Relaxed structures from a DFT study of O at the (10-12)[1-210] symmetric tilt grain boundary in hcp Ru

They can include metastable forms and reference structures, such as a clean host or a free molecule. Learned potentials proposed many of the starting structures, and made any amorphous part.

A periodic cell (1 O and 128 Ru atoms), relaxed in r2SCAN with the first 24 atoms held:
129
Lattice="5.4082 6.3328 0 -5.4082 6.3328 0 0 0 25.3881" pbc="T T T"
Ru 0 1.257 0
Ru -2.704 3.847 0
Ru 0 3.847 0
Ru 2.704 3.847 0
Ru -2.704 7.59 0
Ru 0 7.59 0
Ru 2.704 7.59 0
Ru 0 10.18 0
Ru -4.056 5.699 1.309
Ru -1.352 5.699 1.309
Ru 1.352 5.699 1.309
Ru 4.056 5.699 1.309
Ru -1.352 2.967 1.952
Ru 1.352 2.968 1.952
Ru -1.352 9.3 1.952
Ru 1.352 9.3 1.952
Ru -1.352 2.967 23.436
Ru 1.352 2.968 23.436
Ru -1.352 9.3 23.436
Ru 1.352 9.3 23.436
Ru -4.056 5.699 24.079
Ru -1.352 5.699 24.079
Ru 1.352 5.699 24.079
Ru 4.056 5.699 24.079
Ru 0 0.971 2.912
Ru -2.704 7.304 2.912
Ru 0 7.305 2.912
Ru 2.704 7.304 2.912
Ru -2.703 4.723 3.438
Ru 0.001 4.724 3.436
Ru 2.705 4.724 3.436
Ru 0 11.056 3.438
Ru -1.352 2.731 4.523
Ru 1.352 2.733 4.522
Ru -1.352 9.064 4.523
Ru 1.352 9.066 4.521
Ru -4.056 6.476 5.01
Ru -1.352 6.475 5.013
Ru 1.353 6.475 5.013
Ru 4.058 6.475 5.013
Ru -2.706 4.461 6.064
Ru -0.001 4.462 6.055
Ru 2.707 4.462 6.056
Ru 0.004 10.793 6.064
Ru 0 1.858 6.6
Ru -2.703 8.191 6.6
Ru 0.002 8.192 6.607
Ru 2.703 8.192 6.607
Ru -4.055 6.175 7.651
Ru -1.344 6.173 7.655
Ru 1.353 6.182 7.657
Ru 4.05 6.173 7.655
Ru -1.355 3.592 8.137
Ru 1.353 3.595 8.137
Ru -1.345 9.925 8.137
Ru 1.354 9.926 8.153
Ru 0.009 1.604 9.218
Ru -2.71 7.937 9.218
Ru 0 7.923 9.234
Ru 2.707 7.923 9.233
Ru 0.005 5.348 9.761
Ru 2.701 5.348 9.762
Ru -2.706 5.362 9.758
Ru 0.004 11.694 9.758
Ru 1.353 3.26 10.645
Ru -1.376 3.365 10.697
Ru -1.327 9.698 10.697
Ru 1.353 9.694 10.751
Ru -4.053 6.966 11.371
Ru -1.361 7 11.373
Ru 1.355 7.008 11.364
Ru 4.071 6.999 11.373
O 1.354 3.995 12.616
Ru -0.108 2.483 12.697
Ru -2.716 5.092 12.696
Ru -0.203 5.193 12.703
Ru 2.912 5.193 12.703
Ru -2.591 8.816 12.697
Ru -0.035 8.833 12.695
Ru 2.743 8.832 12.695
Ru 0.018 11.426 12.696
Ru -4.054 6.971 14.02
Ru -1.362 7.007 14.022
Ru 1.355 7.01 14.029
Ru 4.071 7.006 14.022
Ru 1.354 9.698 14.638
Ru 1.354 3.277 14.729
Ru -1.374 3.369 14.692
Ru -1.326 9.703 14.692
Ru 0.007 5.35 15.629
Ru 2.7 5.35 15.629
Ru -2.706 5.365 15.632
Ru 0.006 11.698 15.633
Ru 0.011 1.61 16.167
Ru -2.712 7.943 16.167
Ru 0 7.927 16.155
Ru 2.707 7.928 16.156
Ru 1.353 3.599 17.247
Ru 1.353 9.93 17.235
Ru -1.356 3.596 17.251
Ru -1.346 9.928 17.251
Ru -4.055 6.18 17.737
Ru -1.345 6.18 17.734
Ru 1.353 6.188 17.733
Ru 4.051 6.18 17.733
Ru 0.001 1.862 18.788
Ru -2.702 8.194 18.788
Ru 0.003 8.195 18.782
Ru 2.704 8.195 18.782
Ru -2.707 4.464 19.324
Ru 0 4.464 19.33
Ru 2.706 4.464 19.331
Ru 0.004 10.796 19.323
Ru -4.056 6.477 20.377
Ru -1.353 6.475 20.375
Ru 1.353 6.476 20.375
Ru 4.058 6.476 20.375
Ru -1.351 2.734 20.865
Ru 1.353 2.735 20.866
Ru -1.351 9.067 20.865
Ru 1.353 9.067 20.867
Ru -2.703 4.725 21.951
Ru 0.001 4.725 21.953
Ru 2.705 4.725 21.953
Ru 0 11.058 21.951
Ru 0 0.972 22.475
Ru -2.704 7.305 22.475
Ru 0.001 7.305 22.474
Ru 2.703 7.305 22.474

A periodic cell (1 O and 128 Ru atoms), relaxed in r2SCAN with the first 24 atoms held:
129
Lattice="5.4082 6.3328 0 -5.4082 6.3328 0 0 0 25.3881" pbc="T T T"
Ru 0 1.257 0
Ru -2.704 3.847 0
Ru 0 3.847 0
Ru 2.704 3.847 0
Ru -2.704 7.59 0
Ru 0 7.59 0
Ru 2.704 7.59 0
Ru 0 10.18 0
Ru -4.056 5.699 1.309
Ru -1.352 5.699 1.309
Ru 1.352 5.699 1.309
Ru 4.056 5.699 1.309
Ru -1.352 2.967 1.952
Ru 1.352 2.968 1.952
Ru -1.352 9.3 1.952
Ru 1.352 9.3 1.952
Ru -1.352 2.967 23.436
Ru 1.352 2.968 23.436
Ru -1.352 9.3 23.436
Ru 1.352 9.3 23.436
Ru -4.056 5.699 24.079
Ru -1.352 5.699 24.079
Ru 1.352 5.699 24.079
Ru 4.056 5.699 24.079
Ru 0.002 1.001 2.899
Ru -2.706 7.334 2.899
Ru 0 7.332 2.892
Ru 2.705 7.332 2.892
Ru -2.705 4.765 3.448
Ru -0.001 4.765 3.435
Ru 2.707 4.765 3.436
Ru 0.003 11.098 3.448
Ru -1.355 2.795 4.53
Ru 1.352 2.791 4.522
Ru -1.35 9.128 4.531
Ru 1.352 9.122 4.546
Ru -4.055 6.543 4.995
Ru 1.354 6.547 4.972
Ru -1.355 6.554 4.991
Ru 4.061 6.555 4.992
Ru -0.034 4.569 6.025
Ru 2.739 4.569 6.025
Ru -2.699 4.564 6.078
Ru -0.004 10.897 6.078
Ru -0.001 1.995 6.623
Ru -2.701 8.328 6.623
Ru -0.015 8.325 6.653
Ru 2.721 8.325 6.653
Ru -4.056 6.326 7.591
Ru -1.377 6.331 7.586
Ru 4.081 6.331 7.587
Ru 1.352 6.37 7.56
Ru 1.353 3.865 7.993
Ru -1.34 3.684 8.199
Ru -1.361 10.016 8.199
Ru 1.353 9.985 8.223
Ru -0.156 1.593 9.505
Ru -2.543 7.925 9.505
Ru 0.007 8.152 9.531
Ru 2.702 8.152 9.53
O 1.355 2.786 9.631
Ru -2.728 5.471 9.581
Ru 0.037 5.577 9.563
Ru 2.67 5.578 9.563
Ru 0.028 11.804 9.582
Ru 1.353 9.99 10.842
Ru -1.331 3.731 10.865
Ru -1.372 10.064 10.864
Ru 1.353 4.03 11.164
Ru -1.364 6.548 11.498
Ru 4.069 6.549 11.497
Ru -4.055 6.556 11.502
Ru 1.353 6.59 11.501
Ru -0.008 2.231 12.532
Ru -2.693 8.563 12.531
Ru -0.015 8.562 12.528
Ru 2.723 8.562 12.528
Ru -2.697 4.832 13.005
Ru -0.003 11.165 13.004
Ru -0.035 4.842 13.077
Ru 2.743 4.841 13.077
Ru -4.055 6.832 14.084
Ru -1.357 6.846 14.091
Ru 1.353 6.849 14.11
Ru 4.062 6.846 14.091
Ru -1.352 3.122 14.613
Ru 1.354 3.113 14.617
Ru 1.353 9.448 14.596
Ru -1.35 9.455 14.613
Ru -2.703 5.145 15.644
Ru 0.002 11.478 15.644
Ru 0.002 5.148 15.665
Ru 2.704 5.148 15.665
Ru 0.004 1.423 16.172
Ru -2.705 7.756 16.173
Ru 0.002 7.755 16.179
Ru 2.705 7.755 16.18
Ru -1.351 3.454 17.23
Ru 1.353 3.457 17.236
Ru -1.352 9.787 17.231
Ru 1.352 9.791 17.229
Ru -4.055 6.053 17.738
Ru -1.353 6.058 17.747
Ru 4.058 6.058 17.747
Ru 1.353 6.068 17.758
Ru 0.001 1.754 18.798
Ru -2.704 8.087 18.799
Ru 0 8.085 18.799
Ru 2.705 8.085 18.799
Ru -2.704 4.359 19.314
Ru 0 4.362 19.319
Ru 2.705 4.362 19.319
Ru 0.002 10.692 19.315
Ru -4.057 6.398 20.375
Ru -1.353 6.395 20.374
Ru 1.352 6.395 20.376
Ru 4.058 6.395 20.373
Ru -1.352 2.665 20.868
Ru 1.352 2.665 20.867
Ru -1.351 8.998 20.868
Ru 1.352 8.998 20.868
Ru -2.704 4.672 21.942
Ru 0 4.672 21.942
Ru 2.704 4.672 21.942
Ru 0 11.006 21.941
Ru 0.001 0.943 22.475
Ru -2.705 7.276 22.474
Ru 0 7.276 22.474
Ru 2.704 7.276 22.473

A periodic cell (1 O and 127 Ru atoms), relaxed in r2SCAN with the first 24 atoms held:
128
Lattice="5.4082 6.3328 0 -5.4082 6.3328 0 0 0 25.3881" pbc="T T T"
Ru 0 1.257 0
Ru -2.704 3.847 0
Ru 0 3.847 0
Ru 2.704 3.847 0
Ru -2.704 7.59 0
Ru 0 7.59 0
Ru 2.704 7.59 0
Ru 0 10.18 0
Ru -4.056 5.699 1.309
Ru -1.352 5.699 1.309
Ru 1.352 5.699 1.309
Ru 4.056 5.699 1.309
Ru -1.352 2.967 1.952
Ru 1.352 2.968 1.952
Ru -1.352 9.3 1.952
Ru 1.352 9.3 1.952
Ru -1.352 2.967 23.436
Ru 1.352 2.968 23.436
Ru -1.352 9.3 23.436
Ru 1.352 9.3 23.436
Ru -4.056 5.699 24.079
Ru -1.352 5.699 24.079
Ru 1.352 5.699 24.079
Ru 4.056 5.699 24.079
Ru 0.001 0.968 2.924
Ru -2.702 7.302 2.923
Ru -0.002 7.301 2.923
Ru 2.704 7.301 2.924
Ru -2.704 4.719 3.451
Ru 0 4.719 3.451
Ru 2.704 4.721 3.453
Ru 0.001 11.054 3.452
Ru -1.353 2.734 4.532
Ru 1.352 2.729 4.539
Ru -1.352 9.061 4.533
Ru 1.351 9.062 4.539
Ru -4.057 6.475 5.025
Ru -1.351 6.468 5.029
Ru 1.354 6.475 5.025
Ru 4.057 6.472 5.023
Ru -2.706 4.459 6.079
Ru 0.003 4.459 6.078
Ru 2.713 4.453 6.09
Ru -0.007 10.785 6.09
Ru 0.002 1.862 6.624
Ru -2.699 8.195 6.633
Ru -0.003 8.195 6.633
Ru 2.705 8.194 6.624
Ru -4.047 6.191 7.704
Ru -1.35 6.181 7.677
Ru 1.345 6.191 7.703
Ru 4.058 6.186 7.658
Ru -1.35 3.592 8.155
Ru 1.345 3.573 8.182
Ru -1.349 9.886 8.164
Ru 1.363 9.906 8.182
Ru -0.003 1.575 9.265
Ru -2.721 7.895 9.264
Ru 0.022 7.895 9.264
Ru 2.711 7.908 9.264
Ru -2.71 5.342 9.783
Ru 0.009 5.343 9.783
Ru 2.66 5.343 9.806
Ru 0.047 11.675 9.807
O -1.351 10.32 10.092
Ru -1.35 3.363 10.731
Ru 1.307 3.341 10.766
Ru 1.4 9.674 10.767
Ru -1.349 6.919 11.41
Ru 4.059 6.927 11.422
Ru -4.058 6.953 11.391
Ru 1.362 6.953 11.391
Ru -2.639 8.853 12.575
Ru -0.058 8.852 12.575
Ru -0.051 2.475 12.699
Ru -2.702 5.061 12.715
Ru 0.007 5.061 12.715
Ru 2.762 8.808 12.7
Ru 2.69 5.106 12.792
Ru 0.022 11.439 12.793
Ru -4.024 7.021 13.997
Ru -1.35 6.983 14
Ru 1.326 7.021 13.998
Ru 4.058 6.981 14.025
Ru 1.369 3.348 14.604
Ru -1.349 9.693 14.598
Ru 1.34 9.681 14.604
Ru -1.35 3.367 14.658
Ru -2.712 5.357 15.599
Ru 0.013 5.357 15.599
Ru 2.699 5.353 15.6
Ru 0.009 11.686 15.6
Ru 0.011 1.606 16.141
Ru -2.699 7.944 16.126
Ru 0 7.944 16.126
Ru 2.698 7.939 16.141
Ru -1.351 3.597 17.221
Ru 1.355 3.605 17.207
Ru -1.35 9.94 17.205
Ru 1.352 9.937 17.208
Ru -4.053 6.192 17.712
Ru -1.35 6.19 17.708
Ru 1.352 6.192 17.712
Ru 4.058 6.195 17.707
Ru 0.003 1.869 18.767
Ru -2.701 8.203 18.764
Ru 0 8.203 18.764
Ru 2.705 8.202 18.767
Ru -2.704 4.467 19.305
Ru 0.002 4.467 19.305
Ru 2.705 4.465 19.301
Ru 0.002 10.798 19.301
Ru -4.055 6.478 20.356
Ru -1.351 6.476 20.353
Ru 1.353 6.477 20.357
Ru 4.057 6.476 20.354
Ru -1.351 2.735 20.854
Ru 1.354 2.736 20.853
Ru -1.351 9.069 20.852
Ru 1.352 9.068 20.853
Ru -2.703 4.725 21.941
Ru 0.001 4.724 21.941
Ru 2.705 4.726 21.94
Ru 0.001 11.058 21.941
Ru 0 0.973 22.462
Ru -2.703 7.305 22.464
Ru 0 7.305 22.463
Ru 2.705 7.305 22.462

A periodic cell (1 O and 128 Ru atoms), relaxed in r2SCAN with the first 24 atoms held:
129
Lattice="5.4082 6.3328 0 -5.4082 6.3328 0 0 0 25.3881" pbc="T T T"
Ru 0 1.257 0
Ru -2.704 3.847 0
Ru 0 3.847 0
Ru 2.704 3.847 0
Ru -2.704 7.59 0
Ru 0 7.59 0
Ru 2.704 7.59 0
Ru 0 10.18 0
Ru -4.056 5.699 1.309
Ru -1.352 5.699 1.309
Ru 1.352 5.699 1.309
Ru 4.056 5.699 1.309
Ru -1.352 2.967 1.952
Ru 1.352 2.968 1.952
Ru -1.352 9.3 1.952
Ru 1.352 9.3 1.952
Ru -1.352 2.967 23.436
Ru 1.352 2.968 23.436
Ru -1.352 9.3 23.436
Ru 1.352 9.3 23.436
Ru -4.056 5.699 24.079
Ru -1.352 5.699 24.079
Ru 1.352 5.699 24.079
Ru 4.056 5.699 24.079
Ru 0 0.945 2.91
Ru -2.704 7.277 2.912
Ru 0.001 7.278 2.91
Ru 2.704 7.279 2.911
Ru -2.703 4.676 3.442
Ru 0.001 4.676 3.443
Ru 2.705 4.676 3.445
Ru 0.001 11.008 3.443
Ru -1.351 2.669 4.518
Ru 1.352 2.666 4.522
Ru -1.352 8.999 4.522
Ru 1.351 9.001 4.518
Ru -4.057 6.401 5.007
Ru -1.351 6.402 5.007
Ru 1.353 6.4 5.01
Ru 4.056 6.401 5.01
Ru -2.703 4.375 6.058
Ru 0.001 4.369 6.064
Ru 2.705 4.367 6.069
Ru -0.001 10.702 6.063
Ru 0.002 1.758 6.587
Ru -2.703 8.095 6.587
Ru 0 8.091 6.587
Ru 2.705 8.092 6.583
Ru -4.054 6.062 7.636
Ru -1.353 6.061 7.636
Ru 1.355 6.064 7.637
Ru 4.055 6.064 7.637
Ru -1.35 3.459 8.144
Ru 1.351 9.793 8.143
Ru 1.352 3.46 8.159
Ru -1.351 9.793 8.16
Ru 0 1.433 9.204
Ru -2.703 7.763 9.21
Ru 0.002 7.766 9.204
Ru 2.705 7.766 9.197
Ru -2.703 5.16 9.726
Ru 0.008 5.164 9.73
Ru 2.705 5.156 9.735
Ru -0.006 11.496 9.729
Ru -1.314 3.136 10.725
Ru 1.317 9.468 10.726
Ru 1.356 3.122 10.796
Ru -1.354 9.454 10.795
Ru -4.063 6.852 11.296
Ru -1.342 6.852 11.296
Ru 1.357 6.854 11.281
Ru 4.055 6.853 11.282
Ru 0.001 4.824 12.355
Ru 2.706 4.824 12.371
Ru -2.703 4.911 12.361
Ru 0.002 11.158 12.355
Ru 2.706 8.775 12.674
Ru -0.003 2.239 12.856
Ru -2.702 8.549 12.893
Ru 0.006 8.572 12.855
Ru 1.206 6.41 13.924
Ru 4.205 6.412 13.923
Ru -4.068 6.553 13.897
Ru -1.338 6.553 13.898
O 2.704 7.603 14.202
Ru 1.336 3.719 14.549
Ru -1.332 10.051 14.55
Ru -1.345 3.743 14.566
Ru 1.347 10.077 14.566
Ru -2.702 5.571 15.824
Ru -2.703 8.156 15.846
Ru 0.003 1.814 15.871
Ru -0.027 5.541 15.864
Ru 2.708 5.534 15.859
Ru -0.001 8.146 15.873
Ru 0.029 11.874 15.864
Ru 2.705 8.195 16.088
Ru -1.345 3.699 17.212
Ru 1.353 3.679 17.176
Ru -1.352 10.011 17.176
Ru 1.346 10.032 17.213
Ru -4.048 6.344 17.829
Ru -1.36 6.344 17.83
Ru 1.35 6.336 17.832
Ru 4.059 6.337 17.832
Ru 0.002 1.994 18.75
Ru -2.703 8.342 18.747
Ru 0 8.327 18.75
Ru 2.704 8.323 18.79
Ru -2.705 4.574 19.335
Ru 0.001 4.569 19.327
Ru 2.704 4.575 19.319
Ru -0.003 10.902 19.327
Ru -4.058 6.548 20.413
Ru -1.35 6.548 20.413
Ru 1.35 6.549 20.411
Ru 4.058 6.549 20.411
Ru 1.353 2.795 20.85
Ru -1.352 9.128 20.85
Ru -1.346 2.798 20.861
Ru 1.347 9.131 20.861
Ru 2.705 4.768 21.947
Ru -2.703 4.766 21.95
Ru 0.002 4.766 21.952
Ru 0.001 11.099 21.952
Ru -0.001 1.002 22.496
Ru -2.704 7.335 22.495
Ru 0 7.335 22.495
Ru 2.704 7.337 22.498

A periodic cell (128 Ru atoms), relaxed in r2SCAN with the first 24 atoms held:
128
Lattice="5.4082 6.3328 0 -5.4082 6.3328 0 0 0 25.3881" pbc="T T T"
Ru 0 1.257 0
Ru -2.704 3.847 0
Ru 0 3.847 0
Ru 2.704 3.847 0
Ru -2.704 7.59 0
Ru 0 7.59 0
Ru 2.704 7.59 0
Ru 0 10.18 0
Ru -4.056 5.699 1.309
Ru -1.352 5.699 1.309
Ru 1.352 5.699 1.309
Ru 4.056 5.699 1.309
Ru -1.352 2.967 1.952
Ru 1.352 2.968 1.952
Ru -1.352 9.3 1.952
Ru 1.352 9.3 1.952
Ru -1.352 2.967 23.436
Ru 1.352 2.968 23.436
Ru -1.352 9.3 23.436
Ru 1.352 9.3 23.436
Ru -4.056 5.699 24.079
Ru -1.352 5.699 24.079
Ru 1.352 5.699 24.079
Ru 4.056 5.699 24.079
Ru 0 0.943 2.923
Ru -2.704 7.275 2.923
Ru 0 7.275 2.923
Ru 2.704 7.275 2.923
Ru -2.704 4.672 3.455
Ru 0 4.672 3.455
Ru 2.705 4.672 3.455
Ru 0 11.005 3.455
Ru -1.352 2.665 4.533
Ru 1.352 2.665 4.533
Ru -1.352 8.997 4.532
Ru 1.352 8.997 4.533
Ru -4.056 6.396 5.029
Ru -1.352 6.396 5.029
Ru 1.353 6.397 5.029
Ru 4.057 6.396 5.029
Ru -2.704 4.364 6.086
Ru 0.001 4.364 6.086
Ru 2.705 4.364 6.086
Ru 0 10.697 6.086
Ru 0.001 1.755 6.61
Ru -2.703 8.088 6.61
Ru 0.001 8.088 6.61
Ru 2.705 8.088 6.61
Ru -4.055 6.06 7.665
Ru -1.351 6.06 7.665
Ru 1.353 6.06 7.665
Ru 4.057 6.06 7.665
Ru -1.351 3.458 8.182
Ru 1.353 3.458 8.182
Ru -1.351 9.791 8.182
Ru 1.353 9.791 8.182
Ru 0.001 1.43 9.238
Ru -2.703 7.763 9.238
Ru 0.001 7.763 9.238
Ru 2.705 7.763 9.238
Ru -2.702 5.154 9.764
Ru 0.002 5.154 9.764
Ru 2.706 5.154 9.764
Ru 0.002 11.486 9.764
Ru -1.351 3.121 10.815
Ru 1.354 3.121 10.816
Ru -1.351 9.454 10.816
Ru 1.354 9.454 10.815
Ru -4.054 6.844 11.32
Ru -1.35 6.844 11.32
Ru 1.354 6.844 11.32
Ru 4.058 6.844 11.32
Ru -2.703 4.847 12.403
Ru 0.002 4.847 12.403
Ru 2.706 4.847 12.403
Ru 0.002 11.18 12.403
Ru 0.003 2.248 12.895
Ru -2.702 8.581 12.896
Ru 0.002 8.581 12.895
Ru 2.706 8.581 12.895
Ru -4.054 6.577 13.901
Ru -1.35 6.577 13.901
Ru 1.354 6.577 13.901
Ru 4.058 6.577 13.901
Ru -1.349 3.734 14.567
Ru 1.354 3.735 14.567
Ru -1.349 10.068 14.567
Ru 1.354 10.067 14.567
Ru -2.701 5.579 15.815
Ru 0.003 5.579 15.815
Ru 2.707 5.579 15.815
Ru 0.003 11.912 15.815
Ru 0.002 1.832 15.86
Ru -2.702 8.165 15.86
Ru 0.002 8.165 15.86
Ru 2.706 8.165 15.861
Ru -1.351 3.695 17.176
Ru 1.353 3.695 17.176
Ru -1.351 10.028 17.176
Ru 1.353 10.028 17.176
Ru -4.055 6.341 17.805
Ru -1.351 6.341 17.805
Ru 1.353 6.342 17.805
Ru 4.057 6.342 17.805
Ru 0.002 2.003 18.729
Ru -2.702 8.336 18.729
Ru 0.002 8.336 18.729
Ru 2.706 8.336 18.729
Ru -2.705 4.574 19.307
Ru 0 4.574 19.308
Ru 2.704 4.574 19.307
Ru 0 10.907 19.308
Ru -4.056 6.549 20.399
Ru -1.352 6.549 20.399
Ru 1.352 6.549 20.399
Ru 4.056 6.549 20.399
Ru -1.351 2.795 20.841
Ru 1.353 2.795 20.841
Ru -1.351 9.128 20.841
Ru 1.353 9.128 20.841
Ru -2.703 4.767 21.939
Ru 0.002 4.767 21.939
Ru 2.706 4.767 21.939
Ru 0.002 11.1 21.939
Ru 0 1.003 22.488
Ru -2.705 7.335 22.488
Ru -0.001 7.335 22.488
Ru 2.704 7.335 22.488

A periodic cell (1 O and 128 Ru atoms), relaxed in r2SCAN with the first 24 atoms held:
129
Lattice="5.4082 6.3328 0 -5.4082 6.3328 0 0 0 25.3881" pbc="T T T"
Ru 0 1.257 0
Ru -2.704 3.847 0
Ru 0 3.847 0
Ru 2.704 3.847 0
Ru -2.704 7.59 0
Ru 0 7.59 0
Ru 2.704 7.59 0
Ru 0 10.18 0
Ru -4.056 5.699 1.309
Ru -1.352 5.699 1.309
Ru 1.352 5.699 1.309
Ru 4.056 5.699 1.309
Ru -1.352 2.967 1.952
Ru 1.352 2.968 1.952
Ru -1.352 9.3 1.952
Ru 1.352 9.3 1.952
Ru -1.352 2.967 23.436
Ru 1.352 2.968 23.436
Ru -1.352 9.3 23.436
Ru 1.352 9.3 23.436
Ru -4.056 5.699 24.079
Ru -1.352 5.699 24.079
Ru 1.352 5.699 24.079
Ru 4.056 5.699 24.079
Ru 0 0.98 2.897
Ru -2.7 7.308 2.905
Ru 0 7.308 2.912
Ru 2.701 7.307 2.905
Ru -2.701 4.722 3.434
Ru 0.001 4.733 3.44
Ru 2.701 4.721 3.435
Ru 0.001 11.063 3.433
Ru -1.35 2.73 4.521
Ru 1.349 2.729 4.521
Ru -1.348 9.071 4.522
Ru 1.347 9.071 4.522
Ru -4.052 6.474 4.981
Ru -1.346 6.483 5.012
Ru 1.347 6.484 5.013
Ru 4.052 6.474 4.981
Ru -2.71 4.465 6.053
Ru 0.001 4.461 6.074
Ru 2.712 4.465 6.053
Ru 0.001 10.796 6.064
Ru 0.001 1.885 6.591
Ru -2.68 8.225 6.607
Ru 0.001 8.206 6.615
Ru 2.681 8.225 6.607
Ru -3.913 6.194 7.527
Ru 3.916 6.196 7.527
Ru -1.352 6.194 7.681
Ru 1.353 6.193 7.681
Ru -1.373 3.621 8.165
Ru 1.377 3.621 8.165
Ru -1.353 9.915 8.187
Ru 1.357 9.914 8.186
O 0.001 12.635 8.723
Ru 0.002 1.8 9.293
Ru -2.706 7.909 9.253
Ru 0.002 7.901 9.266
Ru 2.71 7.909 9.253
Ru -2.716 5.319 9.805
Ru 0.001 5.342 9.78
Ru 2.719 5.32 9.803
Ru 0 11.403 10.158
Ru -1.367 3.342 10.783
Ru 1.369 3.343 10.783
Ru -1.43 9.557 10.799
Ru 1.432 9.558 10.799
Ru -4.049 6.932 11.447
Ru -1.357 6.922 11.408
Ru 1.362 6.921 11.408
Ru 4.054 6.933 11.447
Ru 0.004 2.457 12.731
Ru -2.705 5.041 12.742
Ru 0.003 5.037 12.736
Ru 2.712 5.041 12.743
Ru 0.003 8.783 12.739
Ru -2.711 8.777 12.764
Ru 2.716 8.778 12.763
Ru 0.003 11.395 12.796
Ru -1.347 6.929 14.028
Ru 1.351 6.929 14.029
Ru -4.056 6.94 14.054
Ru 4.061 6.941 14.054
Ru -1.344 3.353 14.686
Ru 1.347 3.353 14.686
Ru -1.348 9.684 14.686
Ru 1.352 9.684 14.686
Ru -2.701 5.341 15.652
Ru 0.002 5.348 15.65
Ru 2.705 5.341 15.652
Ru 0.002 11.677 15.674
Ru 0.001 1.589 16.17
Ru -2.701 7.925 16.17
Ru 0.002 7.928 16.167
Ru 2.704 7.925 16.17
Ru -1.352 3.584 17.255
Ru 1.354 3.584 17.255
Ru -1.352 9.916 17.255
Ru 1.354 9.916 17.255
Ru -1.351 6.178 17.745
Ru 1.353 6.177 17.745
Ru 4.055 6.178 17.75
Ru -4.052 6.178 17.75
Ru 0.001 1.857 18.794
Ru -2.703 8.19 18.794
Ru 0.001 8.19 18.791
Ru 2.706 8.19 18.794
Ru -2.703 4.459 19.333
Ru 0 4.459 19.332
Ru 2.704 4.459 19.333
Ru 0.001 10.792 19.334
Ru -4.056 6.471 20.383
Ru -1.351 6.471 20.381
Ru 1.352 6.471 20.381
Ru 4.057 6.471 20.383
Ru -1.351 2.731 20.87
Ru 1.353 2.731 20.87
Ru -1.351 9.063 20.869
Ru 1.353 9.063 20.869
Ru -2.704 4.723 21.956
Ru 0.001 4.723 21.956
Ru 2.705 4.723 21.956
Ru 0.001 11.056 21.956
Ru 0 0.972 22.479
Ru -2.704 7.304 22.477
Ru 0 7.304 22.478
Ru 2.704 7.304 22.477

A periodic cell (1 O and 128 Ru atoms), relaxed in r2SCAN with the first 24 atoms held:
129
Lattice="5.4082 6.3328 0 -5.4082 6.3328 0 0 0 25.3881" pbc="T T T"
Ru 0 1.257 0
Ru -2.704 3.847 0
Ru 0 3.847 0
Ru 2.704 3.847 0
Ru -2.704 7.59 0
Ru 0 7.59 0
Ru 2.704 7.59 0
Ru 0 10.18 0
Ru -4.056 5.699 1.309
Ru -1.352 5.699 1.309
Ru 1.352 5.699 1.309
Ru 4.056 5.699 1.309
Ru -1.352 2.967 1.952
Ru 1.352 2.968 1.952
Ru -1.352 9.3 1.952
Ru 1.352 9.3 1.952
Ru -1.352 2.967 23.436
Ru 1.352 2.968 23.436
Ru -1.352 9.3 23.436
Ru 1.352 9.3 23.436
Ru -4.056 5.699 24.079
Ru -1.352 5.699 24.079
Ru 1.352 5.699 24.079
Ru 4.056 5.699 24.079
Ru 0.001 0.968 2.908
Ru -2.704 7.302 2.908
Ru 0 7.301 2.908
Ru 2.704 7.301 2.908
Ru -2.704 4.718 3.433
Ru 0 4.718 3.432
Ru 2.705 4.718 3.433
Ru 0.001 11.051 3.432
Ru -1.352 2.724 4.516
Ru 1.353 2.724 4.516
Ru -1.353 9.056 4.516
Ru 1.352 9.056 4.516
Ru -4.055 6.464 5.007
Ru -1.352 6.464 5.007
Ru 1.353 6.464 5.005
Ru 4.057 6.464 5.005
Ru -2.703 4.447 6.052
Ru 0.001 4.447 6.052
Ru 2.705 4.449 6.052
Ru 0 10.78 6.052
Ru 0.001 1.845 6.59
Ru -2.703 8.18 6.591
Ru 0.001 8.177 6.59
Ru 2.705 8.177 6.588
Ru -4.055 6.163 7.64
Ru -1.352 6.163 7.64
Ru 1.351 6.162 7.637
Ru 4.059 6.162 7.637
Ru -1.349 3.574 8.128
Ru 1.354 3.573 8.131
Ru -1.35 9.905 8.131
Ru 1.353 9.907 8.129
Ru 0.002 1.57 9.207
Ru -2.702 7.908 9.208
Ru 0 7.903 9.207
Ru 2.705 7.913 9.193
Ru -2.703 5.324 9.743
Ru -0.003 5.314 9.738
Ru 2.705 5.316 9.735
Ru 0.005 11.647 9.738
Ru -1.36 3.32 10.703
Ru 1.361 3.316 10.708
Ru -1.359 9.65 10.708
Ru 1.362 9.652 10.703
Ru 1.35 6.946 11.294
Ru 4.063 6.946 11.294
Ru -4.043 6.951 11.331
Ru -1.36 6.951 11.331
Ru 0.003 2.455 12.65
Ru -2.701 5.028 12.611
Ru -0.023 5.028 12.585
Ru 2.707 5.018 12.551
Ru 0.003 8.788 12.65
Ru 0.028 11.361 12.582
Ru -2.702 8.78 12.683
Ru 2.706 8.772 12.681
Ru 1.194 6.904 13.821
Ru 4.217 6.903 13.821
Ru -4.059 6.909 13.974
Ru -1.347 6.908 13.974
Ru 1.309 3.304 14.628
Ru -1.347 3.36 14.643
Ru -1.305 9.637 14.627
Ru 1.35 9.693 14.643
O 2.706 6.896 14.987
Ru -2.702 5.361 15.623
Ru -0.001 5.354 15.643
Ru 0.006 11.687 15.643
Ru 2.705 5.117 15.655
Ru -0.006 1.614 16.143
Ru -2.702 7.926 16.125
Ru 0.01 7.947 16.144
Ru 2.706 8.169 16.391
Ru 1.345 3.593 17.232
Ru -1.343 9.926 17.231
Ru -1.304 3.673 17.265
Ru 1.306 10.005 17.265
Ru -4.053 6.214 17.728
Ru -1.352 6.214 17.728
Ru 1.358 6.195 17.753
Ru 4.052 6.195 17.753
Ru 0.001 1.865 18.795
Ru -2.702 8.21 18.789
Ru 0.002 8.197 18.794
Ru 2.706 8.207 18.867
Ru -2.703 4.483 19.336
Ru 0.013 4.475 19.333
Ru 2.705 4.475 19.32
Ru -0.013 10.807 19.334
Ru -4.056 6.49 20.377
Ru -1.351 6.49 20.377
Ru 1.35 6.487 20.382
Ru 4.059 6.487 20.382
Ru 1.353 2.745 20.869
Ru -1.343 2.75 20.879
Ru -1.351 9.077 20.87
Ru 1.346 9.083 20.878
Ru -2.703 4.731 21.953
Ru 0 4.733 21.963
Ru 2.705 4.732 21.953
Ru 0.002 11.066 21.963
Ru 0.001 0.977 22.481
Ru -2.704 7.312 22.483
Ru -0.001 7.31 22.481
Ru 2.704 7.308 22.478
